Relaxed structures from a DFT study of B in place of Al paired with Sc in place of Al at the 180° domain wall on (10-10) in wurtzite AlN

They can include metastable forms and reference structures, such as a clean host or a free molecule. Learned potentials proposed many of the starting structures, and made any amorphous part.

The defect with the wall at one place (Al106BN108Sc), relaxed in r2SCAN+rVV10:
216
Lattice="9.9454 0 0 0 9.3111 0 -0.0006 1.5534 24.2525" pbc="T T T"
N 2.714 2.242 0.935
Al 4.634 2.242 0.94
N 7.687 2.242 0.932
Al 9.607 2.243 0.937
N 2.713 5.345 0.931
Al 4.633 5.344 0.937
N 7.689 5.345 0.926
Al 9.609 5.344 0.927
N 2.714 8.449 0.935
Al 4.634 8.449 0.941
N 7.686 8.449 0.933
Al 9.607 8.448 0.938
N 0.244 0.69 1.806
Al 2.132 0.69 1.797
N 5.217 0.69 1.808
Al 7.105 0.69 1.796
N 0.244 3.795 1.804
Al 2.132 3.794 1.796
N 5.218 3.794 1.808
Al 7.106 3.795 1.794
N 0.244 6.894 1.803
Al 2.132 6.896 1.795
N 5.218 6.895 1.807
Al 7.106 6.896 1.794
N 2.724 0.692 3.596
Al 4.621 0.692 3.604
N 7.697 0.692 3.596
Al 9.593 0.692 3.601
N 2.724 3.796 3.596
Al 4.621 3.795 3.604
N 7.697 3.796 3.595
Al 9.593 3.796 3.602
N 2.724 6.898 3.595
Al 4.621 6.898 3.603
N 7.697 6.898 3.594
Al 9.593 6.897 3.599
N 0.237 2.244 4.491
Al 2.134 2.244 4.485
N 5.211 2.244 4.494
Al 7.107 2.244 4.485
N 0.238 5.348 4.493
Al 2.134 5.347 4.486
N 5.211 5.347 4.495
Al 7.107 5.347 4.486
N 0.238 8.45 4.488
N 5.211 8.45 4.492
Al 2.134 8.45 4.484
Al 7.107 8.45 4.483
N 2.732 2.246 6.281
Al 4.62 2.245 6.294
N 7.704 2.244 6.282
Al 9.592 2.244 6.291
N 2.732 5.349 6.283
Al 4.62 5.348 6.295
N 7.704 5.35 6.284
Al 9.592 5.35 6.293
N 2.733 8.451 6.279
Al 4.62 8.451 6.292
N 7.704 8.452 6.28
Al 9.592 8.452 6.286
N 0.231 0.69 7.15
Al 2.152 0.692 7.147
Al 7.12 0.692 7.15
N 5.199 0.692 7.157
N 0.228 3.797 7.153
Al 2.147 3.797 7.15
N 5.202 3.796 7.159
Al 7.123 3.797 7.152
N 0.23 6.905 7.154
Al 2.15 6.902 7.15
N 5.2 6.901 7.159
Al 7.121 6.902 7.152
Al 0.329 0.688 9.026
N 2.249 0.693 9.027
Al 5.298 0.693 9.036
N 7.217 0.692 9.028
Al 0.323 3.799 9.032
N 2.244 3.798 9.03
Al 5.301 3.798 9.038
N 7.221 3.799 9.033
Al 0.328 6.914 9.032
N 2.248 6.906 9.031
Al 5.299 6.904 9.038
N 7.218 6.907 9.032
Al 2.828 2.246 9.891
N 4.715 2.245 9.904
Al 7.802 2.241 9.891
N 9.689 2.233 9.884
Al 2.828 5.351 9.892
N 4.715 5.35 9.905
Al 7.802 5.355 9.893
N 9.689 5.364 9.883
Al 2.827 8.456 9.9
N 4.717 8.455 9.913
Al 7.8 8.457 9.901
N 9.69 8.462 9.92
Al 0.345 2.241 11.672
N 2.243 2.247 11.695
Al 5.314 2.237 11.697
N 7.201 2.233 11.688
N 2.242 5.349 11.694
Al 0.342 5.361 11.673
Al 5.314 5.356 11.699
N 7.203 5.362 11.692
Al 0.339 8.47 11.723
N 2.233 8.459 11.701
Al 5.317 8.456 11.708
N 7.216 8.46 11.705
N 9.653 3.798 12.463
Al 2.849 3.797 12.588
N 4.754 3.796 12.595
Al 7.777 3.794 12.56
Al 2.821 6.903 12.591
N 4.719 6.904 12.594
Al 7.799 6.904 12.596
N 9.7 6.904 12.599
Al 2.821 10.008 12.6
N 4.721 10.005 12.603
Al 7.796 10.013 12.608
N 9.701 10.035 12.646
Sc 0.263 3.763 14.44
N 2.328 3.796 14.389
Al 5.324 3.78 14.399
N 7.279 3.771 14.403
Al 0.343 6.923 14.399
N 2.245 6.897 14.389
Al 5.309 6.905 14.386
N 7.196 6.908 14.384
N 2.236 9.998 14.395
Al 5.306 10.005 14.399
N 7.209 10.008 14.401
Al 0.345 9.99 14.466
Al 2.794 2.233 15.312
N 4.704 2.236 15.304
N 4.756 5.347 15.289
Al 2.854 5.351 15.288
Al 7.769 5.375 15.307
Al 2.829 8.448 15.29
Al 7.796 8.449 15.289
N 9.688 8.444 15.294
N 4.724 8.451 15.289
Al 7.809 2.203 15.361
N 9.642 5.471 15.358
N 9.715 2.108 15.589
B 0.353 2.186 17.092
N 2.028 2.227 17.076
Al 5.287 2.236 17.09
N 7.157 2.235 17.1
Al 0.335 5.329 17.096
N 2.23 5.345 17.071
Al 5.303 5.331 17.092
N 7.208 5.328 17.103
N 2.225 8.442 17.074
Al 0.333 8.483 17.075
Al 5.307 8.459 17.084
N 7.22 8.463 17.088
N 9.756 3.621 17.872
N 9.763 10.15 17.912
Al 2.75 3.768 17.958
N 4.664 3.778 17.962
Al 7.833 3.752 17.952
Al 2.821 6.896 17.969
N 4.721 6.897 17.968
Al 7.796 6.897 17.977
N 9.694 6.908 17.986
Al 2.759 10.01 17.965
N 4.669 10.006 17.966
Al 7.835 10.033 17.961
Al 0.335 3.748 19.721
Al 5.3 3.787 19.746
N 7.211 3.787 19.74
Al 0.342 10.033 19.743
Al 5.301 10.001 19.749
N 7.211 10.001 19.745
N 2.226 3.784 19.762
Al 0.34 6.899 19.765
N 2.237 6.895 19.762
Al 5.306 6.896 19.763
N 7.203 6.897 19.764
N 2.232 10.002 19.77
Al 7.793 2.239 20.647
Al 2.824 5.338 20.643
N 4.721 5.338 20.648
Al 7.797 5.337 20.636
N 9.694 5.322 20.617
Al 2.827 8.45 20.648
Al 7.797 8.452 20.642
N 9.694 8.465 20.631
Al 2.83 2.24 20.652
N 4.725 2.24 20.653
N 9.685 2.24 20.662
N 4.722 8.45 20.652
N 2.228 2.241 22.444
N 7.198 2.241 22.441
Al 0.337 5.336 22.43
N 2.226 5.343 22.436
Al 5.313 5.342 22.446
N 7.202 5.342 22.433
N 2.227 8.449 22.44
Al 5.313 8.45 22.45
Al 0.339 8.455 22.439
N 7.202 8.451 22.437
Al 0.34 2.242 22.452
Al 5.312 2.241 22.452
Al 2.811 3.794 23.309
N 4.731 3.793 23.314
Al 7.784 3.793 23.306
N 9.703 3.794 23.311
Al 2.809 6.895 23.305
N 4.731 6.895 23.31
Al 7.783 6.896 23.299
N 9.703 6.894 23.294
Al 2.811 10 23.31
N 4.731 10 23.315
Al 7.784 10.001 23.308
N 9.704 10 23.313

The defect with the wall at one place (Al106BN108Sc), relaxed in r2SCAN+rVV10:
216
Lattice="9.9454 0 0 0 9.3111 0 -0.0006 1.5534 24.2525" pbc="T T T"
Al 4.642 2.248 0.947
N 7.692 2.25 0.939
N 2.722 2.251 0.941
Al 9.612 2.258 0.941
N 2.723 5.346 0.936
Al 4.642 5.347 0.944
N 7.691 5.347 0.935
Al 9.611 5.343 0.934
N 2.719 8.453 0.941
Al 4.639 8.452 0.946
N 7.696 8.453 0.938
Al 9.617 8.454 0.94
N 0.251 0.707 1.791
Al 2.138 0.698 1.801
N 5.225 0.694 1.813
Al 7.112 0.695 1.8
N 0.25 3.805 1.828
Al 2.14 3.801 1.81
N 5.223 3.798 1.821
Al 7.113 3.799 1.809
N 0.251 6.888 1.793
Al 2.139 6.896 1.799
N 5.225 6.9 1.812
Al 7.112 6.9 1.8
N 2.737 0.705 3.6
Al 4.626 0.7 3.607
N 7.698 0.692 3.602
Al 9.598 0.705 3.581
N 2.724 3.804 3.613
Al 4.623 3.8 3.616
N 7.707 3.803 3.61
Al 9.602 3.813 3.631
N 2.739 6.887 3.596
Al 4.627 6.892 3.606
N 7.697 6.902 3.603
Al 9.595 6.895 3.581
N 0.287 8.452 4.371
N 0.24 2.248 4.507
Al 2.142 2.247 4.504
N 5.221 2.247 4.502
Al 7.119 2.246 4.5
N 5.219 5.349 4.511
Al 2.144 5.357 4.516
Al 7.119 5.351 4.508
Al 2.163 8.449 4.468
N 5.186 8.45 4.503
Al 7.091 8.452 4.496
N 0.239 5.379 4.554
Al 4.631 2.248 6.295
N 7.695 2.24 6.297
N 2.744 2.252 6.292
Al 9.597 2.266 6.307
Al 4.634 5.348 6.307
N 7.704 5.342 6.303
N 2.732 5.351 6.309
N 2.662 8.425 6.312
Al 4.617 8.434 6.308
Sc 9.678 8.416 6.349
N 7.613 8.45 6.297
Al 9.595 5.333 6.374
Al 2.171 0.718 7.215
N 5.184 0.69 7.197
Al 7.086 0.695 7.196
N 0.253 3.788 7.202
Al 2.144 3.792 7.197
N 5.216 3.794 7.198
Al 7.111 3.791 7.198
N 5.236 6.891 7.213
Al 7.146 6.887 7.221
N 0.298 0.814 7.266
Al 2.132 6.857 7.27
N 0.226 6.762 7.497
N 2.733 0.672 9.011
Al 4.637 0.674 9.001
N 7.71 0.689 8.979
Al 9.605 0.672 9.004
N 2.72 3.806 8.996
Al 4.634 3.802 8.992
N 7.715 3.786 8.982
Al 9.607 3.827 8.984
B 9.587 6.84 9.001
N 2.783 6.889 9.008
Al 4.653 6.891 8.998
N 7.912 6.881 8.984
N 0.177 5.493 9.82
N 0.183 8.275 9.78
Al 2.144 2.24 9.886
N 5.219 2.24 9.877
Al 7.119 2.239 9.877
N 0.246 2.251 9.894
N 5.271 5.349 9.874
Al 2.105 5.376 9.869
Al 7.182 5.353 9.873
Al 2.107 8.407 9.86
N 5.277 8.432 9.871
Al 7.19 8.422 9.866
N 2.729 8.441 11.649
Al 9.605 8.403 11.63
N 2.737 2.24 11.673
Al 4.634 2.239 11.671
N 7.703 2.239 11.67
Al 9.601 2.243 11.673
N 2.729 5.344 11.653
Al 4.639 5.344 11.658
N 7.708 5.345 11.678
Al 9.598 5.376 11.651
Al 4.64 8.441 11.654
N 7.714 8.438 11.671
N 0.246 3.808 12.539
Al 2.143 3.795 12.55
N 0.246 9.977 12.525
Al 2.143 9.992 12.544
N 5.218 3.793 12.56
Al 7.113 3.793 12.556
N 0.255 6.894 12.571
Al 2.147 6.894 12.555
N 5.215 6.894 12.561
Al 7.11 6.894 12.56
N 5.219 9.992 12.556
Al 7.116 9.992 12.551
N 2.738 3.794 14.345
N 7.713 3.792 14.348
Al 9.601 3.798 14.347
N 2.741 6.895 14.349
N 2.738 9.996 14.341
N 7.714 9.997 14.344
Al 9.602 9.99 14.338
Al 4.627 3.793 14.358
Al 4.628 6.895 14.36
N 7.711 6.895 14.352
Al 9.6 6.896 14.36
Al 4.627 9.996 14.354
N 0.237 2.237 15.202
Al 2.156 2.239 15.207
N 5.208 2.238 15.218
Al 7.131 2.238 15.213
N 0.236 5.343 15.221
Al 2.155 5.344 15.216
N 5.209 5.343 15.223
Al 7.129 5.343 15.218
N 0.237 8.449 15.22
Al 2.156 8.447 15.215
N 5.209 8.448 15.222
Al 7.129 8.448 15.217
Al 0.331 2.241 17.088
N 2.252 2.241 17.087
Al 5.307 2.241 17.098
N 7.227 2.241 17.092
Al 0.333 5.345 17.099
N 2.254 5.346 17.094
Al 5.306 5.345 17.101
N 7.226 5.346 17.096
N 2.254 8.45 17.093
Al 5.306 8.45 17.101
Al 0.334 8.45 17.098
N 7.226 8.45 17.095
Al 2.834 3.792 17.954
N 4.723 3.792 17.967
Al 7.808 3.793 17.956
N 9.696 3.791 17.963
Al 2.835 6.898 17.957
N 4.723 6.898 17.969
Al 7.808 6.898 17.957
N 9.696 6.898 17.966
Al 2.834 10.003 17.955
N 4.723 10.002 17.968
Al 7.808 10.002 17.957
N 9.696 10.003 17.965
Al 0.347 3.794 19.76
N 2.243 3.795 19.755
Al 5.319 3.794 19.764
N 7.216 3.795 19.756
Al 0.347 6.9 19.762
N 2.243 6.9 19.756
Al 5.319 6.899 19.765
N 7.216 6.9 19.757
Al 0.347 10.004 19.762
N 2.243 10.004 19.756
Al 5.319 10.003 19.765
N 7.216 10.004 19.757
Al 2.833 2.244 20.647
Al 7.806 2.244 20.647
Al 2.833 5.347 20.644
Al 7.806 5.347 20.644
N 9.702 5.347 20.648
Al 2.833 8.452 20.646
Al 7.806 8.452 20.646
N 4.729 2.244 20.655
N 9.702 2.244 20.653
N 4.729 5.347 20.653
N 4.729 8.451 20.654
N 9.703 8.452 20.651
N 2.236 2.247 22.444
N 7.208 2.246 22.444
Al 0.348 5.349 22.447
N 2.236 5.349 22.44
N 7.207 5.348 22.44
N 2.236 8.453 22.443
N 7.208 8.454 22.442
Al 0.347 2.247 22.454
Al 5.32 2.245 22.456
Al 5.32 5.348 22.453
Al 0.347 8.452 22.452
Al 5.32 8.453 22.454
Al 2.819 3.799 23.313
N 4.739 3.798 23.32
Al 7.79 3.799 23.311
N 9.71 3.802 23.315
Al 2.82 6.9 23.31
N 4.74 6.9 23.317
Al 7.788 6.9 23.308
N 9.708 6.898 23.311
Al 2.817 10.005 23.313
N 4.738 10.004 23.32
Al 7.792 10.005 23.311
N 9.712 10.005 23.314

The defect with the wall at one place (Al106BN108Sc), relaxed in r2SCAN+rVV10:
216
Lattice="9.9454 0 0 0 9.3111 0 -0.0006 1.5534 24.2525" pbc="T T T"
N 2.714 2.244 0.933
Al 4.634 2.244 0.94
N 7.687 2.244 0.932
Al 9.607 2.245 0.937
N 2.714 5.347 0.932
Al 4.634 5.346 0.938
N 7.687 5.346 0.931
Al 9.607 5.346 0.935
N 2.714 8.451 0.933
Al 4.634 8.451 0.939
N 7.686 8.452 0.932
Al 9.607 8.452 0.936
N 0.244 0.692 1.806
Al 2.132 0.692 1.796
N 5.217 0.692 1.808
Al 7.105 0.693 1.796
N 0.244 3.796 1.807
Al 2.132 3.796 1.797
N 5.217 3.796 1.809
Al 7.106 3.796 1.797
N 0.244 6.899 1.802
Al 2.132 6.899 1.794
N 5.217 6.899 1.806
Al 7.105 6.899 1.794
N 2.724 0.693 3.596
Al 4.621 0.693 3.604
N 7.697 0.694 3.596
Al 9.594 0.693 3.602
N 2.724 3.798 3.597
Al 4.621 3.797 3.605
N 7.697 3.798 3.598
Al 9.594 3.799 3.604
N 2.725 6.901 3.594
Al 4.621 6.9 3.602
N 7.696 6.901 3.594
Al 9.592 6.901 3.597
N 0.236 2.245 4.492
Al 2.133 2.245 4.484
N 5.213 2.245 4.493
Al 7.109 2.246 4.488
N 0.238 5.354 4.491
Al 2.135 5.352 4.486
N 5.21 5.35 4.495
Al 7.107 5.351 4.487
N 0.238 8.449 4.487
Al 2.135 8.451 4.484
N 5.21 8.451 4.493
Al 7.106 8.452 4.484
N 2.734 2.247 6.279
Al 4.62 2.246 6.291
N 7.705 2.247 6.288
Al 9.595 2.247 6.295
N 2.732 5.357 6.284
Al 4.62 5.354 6.296
N 7.704 5.353 6.284
Al 9.592 5.359 6.29
N 2.733 8.448 6.281
Al 4.62 8.449 6.293
N 7.703 8.454 6.28
Al 9.592 8.451 6.284
N 0.241 0.684 7.136
Al 2.158 0.692 7.145
Al 7.116 0.691 7.149
N 0.24 3.81 7.135
Al 2.156 3.8 7.145
N 5.195 0.693 7.155
N 5.196 3.799 7.157
Al 7.117 3.802 7.152
N 0.22 6.909 7.173
Al 2.142 6.904 7.159
N 5.206 6.903 7.165
Al 7.126 6.905 7.158
Al 0.328 0.688 9.007
N 2.252 0.696 9.028
Al 5.294 0.685 9.034
N 7.204 0.68 9.027
Al 0.325 3.811 9.007
N 2.251 3.797 9.028
Al 5.295 3.805 9.036
N 7.205 3.812 9.032
N 2.239 6.907 9.04
Al 5.302 6.905 9.044
N 7.227 6.909 9.04
Al 0.321 6.919 9.059
N 9.642 2.246 9.768
Al 2.85 2.246 9.893
N 4.743 2.244 9.91
Al 7.778 2.243 9.863
Al 2.823 5.351 9.897
N 4.71 5.354 9.909
Al 7.801 5.352 9.903
N 9.692 5.352 9.914
Al 2.823 8.456 9.906
N 4.712 8.453 9.918
Al 7.799 8.462 9.916
N 9.694 8.484 9.961
N 2.323 2.244 11.7
Al 5.325 2.228 11.714
N 7.277 2.219 11.714
N 2.244 5.346 11.7
Al 0.345 5.371 11.714
Al 5.31 5.354 11.702
N 7.195 5.357 11.696
N 2.235 8.448 11.707
Al 5.307 8.454 11.715
N 7.207 8.456 11.714
Sc 0.26 2.211 11.751
Al 0.346 8.439 11.783
Al 2.851 3.799 12.598
N 4.754 3.795 12.599
Al 7.767 3.823 12.617
Al 2.826 6.896 12.599
N 4.722 6.899 12.601
Al 7.794 6.897 12.6
N 9.686 6.893 12.606
Al 2.791 9.993 12.622
N 4.702 9.996 12.616
N 9.641 3.918 12.668
Al 7.806 9.963 12.672
N 9.713 9.87 12.901
Al 0.335 3.776 14.407
N 2.229 3.794 14.382
Al 5.303 3.78 14.404
N 7.207 3.777 14.414
Al 0.332 6.931 14.388
N 2.224 6.891 14.385
Al 5.306 6.907 14.396
N 7.219 6.911 14.4
B 0.353 9.946 14.405
N 2.026 9.987 14.387
Al 5.287 9.996 14.401
N 7.156 9.995 14.412
N 9.755 2.07 15.184
N 9.761 8.599 15.223
Al 2.749 2.217 15.269
N 4.663 2.227 15.274
Al 7.831 2.201 15.264
Al 2.819 5.344 15.281
N 4.72 5.346 15.28
Al 7.795 5.346 15.289
N 9.693 5.356 15.297
Al 2.757 8.459 15.276
N 4.668 8.454 15.277
Al 7.834 8.481 15.273
Al 0.335 2.197 17.032
N 2.225 2.233 17.074
Al 5.301 2.236 17.056
N 7.211 2.235 17.052
Al 0.34 5.348 17.075
N 2.236 5.344 17.073
Al 5.306 5.344 17.073
N 7.202 5.345 17.076
Al 5.301 8.449 17.059
N 7.21 8.449 17.056
Al 0.342 8.481 17.053
N 2.231 8.451 17.081
N 9.694 3.771 17.928
N 9.693 6.914 17.942
Al 2.821 3.786 17.958
N 4.72 3.787 17.959
Al 7.794 3.786 17.952
Al 2.824 6.898 17.963
N 4.721 6.899 17.963
Al 7.794 6.9 17.958
Al 2.826 10 17.968
N 4.724 9.999 17.964
Al 7.79 9.999 17.963
N 9.684 9.999 17.974
Al 0.333 3.784 19.736
N 7.209 3.79 19.748
Al 0.334 6.904 19.745
N 2.232 3.791 19.75
Al 5.309 3.791 19.752
N 2.233 6.897 19.754
Al 5.309 6.898 19.755
N 7.208 6.899 19.752
Al 0.335 10.001 19.758
N 2.235 10.001 19.758
Al 5.307 10 19.758
N 7.205 10.001 19.755
Al 2.825 2.243 20.645
Al 7.798 2.241 20.643
N 9.693 2.243 20.648
Al 2.824 5.344 20.641
N 4.721 5.344 20.646
Al 7.799 5.344 20.637
N 9.695 5.343 20.631
Al 2.825 8.448 20.646
Al 7.799 8.45 20.645
N 9.694 8.449 20.65
N 4.721 2.242 20.651
N 4.721 8.448 20.651
Al 0.34 2.244 22.447
N 2.228 2.244 22.439
Al 5.312 2.243 22.449
N 7.2 2.243 22.438
Al 0.339 5.345 22.438
N 2.227 5.346 22.435
Al 5.313 5.346 22.446
N 7.202 5.346 22.433
Al 0.34 8.45 22.448
N 2.228 8.45 22.44
Al 5.312 8.45 22.45
N 7.2 8.45 22.439
Al 2.811 3.796 23.307
N 4.731 3.795 23.313
Al 7.784 3.796 23.305
N 9.703 3.797 23.309
Al 2.811 6.897 23.306
N 4.732 6.897 23.312
Al 7.784 6.897 23.304
N 9.703 6.896 23.307
Al 2.811 10.003 23.307
N 4.731 10.002 23.313
Al 7.784 10.003 23.306
N 9.704 10.003 23.311

The defect with the wall at one place (Al106BN108Sc), relaxed in r2SCAN+rVV10:
216
Lattice="9.9454 0 0 0 9.3111 0 -0.0006 1.5534 24.2525" pbc="T T T"
N 2.714 2.245 0.933
Al 4.634 2.245 0.939
N 7.687 2.245 0.932
Al 9.607 2.245 0.936
N 2.714 5.347 0.932
Al 4.634 5.347 0.939
N 7.687 5.347 0.93
Al 9.607 5.346 0.933
N 2.714 8.452 0.933
Al 4.634 8.452 0.939
N 7.687 8.452 0.932
Al 9.607 8.452 0.935
N 0.245 0.693 1.804
Al 2.133 0.693 1.797
N 5.218 0.693 1.808
Al 7.106 0.693 1.796
N 0.245 3.797 1.806
Al 2.133 3.797 1.798
N 5.218 3.796 1.809
Al 7.106 3.797 1.797
N 0.245 6.899 1.8
Al 2.133 6.9 1.795
N 5.217 6.899 1.808
Al 7.105 6.899 1.794
N 2.725 0.694 3.596
Al 4.62 0.694 3.603
N 7.697 0.694 3.596
Al 9.593 0.694 3.599
N 2.725 3.799 3.597
Al 4.621 3.798 3.605
N 7.698 3.799 3.597
Al 9.594 3.8 3.601
N 2.726 6.902 3.594
Al 4.62 6.901 3.603
N 7.696 6.901 3.593
Al 9.592 6.902 3.592
N 0.239 2.247 4.487
Al 2.138 2.246 4.489
N 5.212 2.246 4.495
Al 7.112 2.247 4.491
N 0.239 5.356 4.487
Al 2.139 5.353 4.491
N 5.211 5.35 4.497
Al 7.11 5.352 4.491
N 0.239 8.449 4.483
Al 2.139 8.452 4.488
N 5.211 8.453 4.495
Al 7.109 8.453 4.488
N 2.726 2.248 6.285
Al 4.625 2.247 6.29
N 7.701 2.248 6.286
Al 9.602 2.249 6.281
N 2.728 5.357 6.286
Al 4.626 5.353 6.293
N 7.697 5.356 6.287
Al 9.596 5.364 6.28
Al 9.595 8.448 6.274
N 2.728 8.452 6.283
Al 4.626 8.454 6.29
N 7.696 8.453 6.283
N 0.244 0.681 7.153
Al 2.14 0.692 7.174
N 5.212 0.696 7.188
Al 7.106 0.695 7.173
N 0.243 3.816 7.153
Al 2.138 3.803 7.172
N 5.214 3.797 7.187
Al 7.108 3.801 7.176
N 0.236 6.911 7.195
Al 2.134 6.907 7.181
N 5.212 6.905 7.19
Al 7.108 6.906 7.184
Al 9.594 0.683 8.938
Al 9.597 3.821 8.942
N 2.741 0.691 8.971
Al 4.629 0.696 8.992
N 7.707 0.689 8.965
N 2.744 3.802 8.967
Al 4.631 3.796 8.989
N 7.707 3.807 8.972
N 2.725 6.912 8.979
Al 4.616 6.908 8.988
N 7.707 6.907 8.982
Al 9.595 6.917 9.004
N 0.246 2.249 9.708
Al 2.148 2.249 9.822
Al 7.151 2.243 9.842
Al 2.156 5.35 9.842
N 5.196 5.354 9.849
Al 7.116 5.355 9.846
N 5.236 2.245 9.866
N 0.235 5.354 9.852
N 0.215 8.482 9.899
Al 2.142 8.463 9.859
N 5.204 8.455 9.86
Al 7.124 8.459 9.855
N 2.279 2.243 11.696
Al 5.317 2.227 11.741
N 7.326 2.217 11.738
N 2.26 5.347 11.721
Al 0.338 5.376 11.737
Al 5.288 5.351 11.728
N 7.196 5.358 11.725
N 2.251 8.444 11.733
Al 5.288 8.456 11.739
N 7.216 8.457 11.736
Sc 0.166 2.211 11.757
Al 0.342 8.439 11.807
Al 2.835 3.787 12.58
N 4.737 3.786 12.599
Al 7.771 3.836 12.624
Al 2.832 6.895 12.597
N 4.716 6.9 12.605
Al 7.798 6.898 12.593
N 9.68 6.894 12.607
Al 2.775 10.005 12.608
N 4.686 10.003 12.616
N 9.635 3.935 12.679
Al 7.811 9.949 12.681
N 9.709 9.857 12.913
Al 0.338 3.777 14.412
N 2.229 3.791 14.379
Al 5.295 3.778 14.408
N 7.199 3.777 14.417
Al 0.332 6.93 14.392
N 2.221 6.889 14.385
Al 5.308 6.907 14.401
N 7.219 6.912 14.399
B 0.355 9.942 14.41
N 2.023 9.986 14.387
Al 5.281 9.996 14.406
N 7.15 9.993 14.416
N 9.751 2.07 15.184
N 9.76 8.597 15.228
Al 2.744 2.216 15.269
N 4.659 2.225 15.276
Al 7.827 2.201 15.265
Al 2.816 5.342 15.277
N 4.718 5.346 15.279
Al 7.792 5.346 15.29
N 9.69 5.355 15.3
Al 2.753 8.458 15.274
N 4.665 8.453 15.277
Al 7.832 8.479 15.276
Al 0.332 2.197 17.032
N 2.222 2.232 17.074
Al 5.299 2.235 17.058
N 7.208 2.235 17.053
Al 0.338 5.347 17.077
N 2.235 5.343 17.072
Al 5.304 5.343 17.073
N 7.2 5.345 17.077
Al 5.299 8.449 17.06
N 7.207 8.448 17.059
Al 0.341 8.48 17.056
N 2.23 8.45 17.08
N 9.691 3.77 17.93
N 9.691 6.913 17.945
Al 2.818 3.785 17.958
N 4.718 3.786 17.959
Al 7.792 3.786 17.953
Al 2.822 6.897 17.963
N 4.719 6.898 17.963
Al 7.792 6.9 17.959
Al 2.824 9.999 17.968
N 4.722 9.999 17.965
Al 7.788 9.998 17.964
N 9.682 9.999 17.974
Al 0.332 3.784 19.737
N 7.207 3.79 19.748
Al 0.333 6.903 19.746
N 2.231 3.791 19.75
Al 5.307 3.791 19.753
N 2.232 6.897 19.754
Al 5.307 6.898 19.756
N 7.207 6.899 19.753
Al 0.334 10.002 19.758
N 2.233 10.001 19.759
Al 5.306 10 19.758
N 7.203 10 19.756
Al 2.824 2.242 20.645
Al 7.797 2.241 20.644
N 9.692 2.243 20.649
Al 2.823 5.344 20.641
N 4.72 5.344 20.647
Al 7.798 5.344 20.637
N 9.694 5.342 20.632
Al 2.824 8.448 20.646
Al 7.798 8.449 20.645
N 4.719 2.242 20.651
N 4.719 8.448 20.652
N 9.692 8.449 20.65
Al 0.339 2.244 22.447
N 2.227 2.244 22.44
Al 5.311 2.243 22.449
N 7.2 2.244 22.438
Al 0.338 5.345 22.437
N 2.227 5.346 22.435
Al 5.312 5.346 22.446
N 7.201 5.346 22.433
Al 0.339 8.45 22.448
Al 5.311 8.45 22.45
N 2.227 8.45 22.44
N 7.199 8.451 22.439
Al 2.811 3.796 23.307
N 4.731 3.796 23.313
Al 7.783 3.796 23.305
N 9.703 3.797 23.309
Al 2.811 6.897 23.306
N 4.731 6.897 23.312
Al 7.783 6.898 23.304
N 9.703 6.896 23.306
Al 2.811 10.003 23.307
N 4.731 10.002 23.313
Al 7.783 10.003 23.306
N 9.703 10.003 23.31
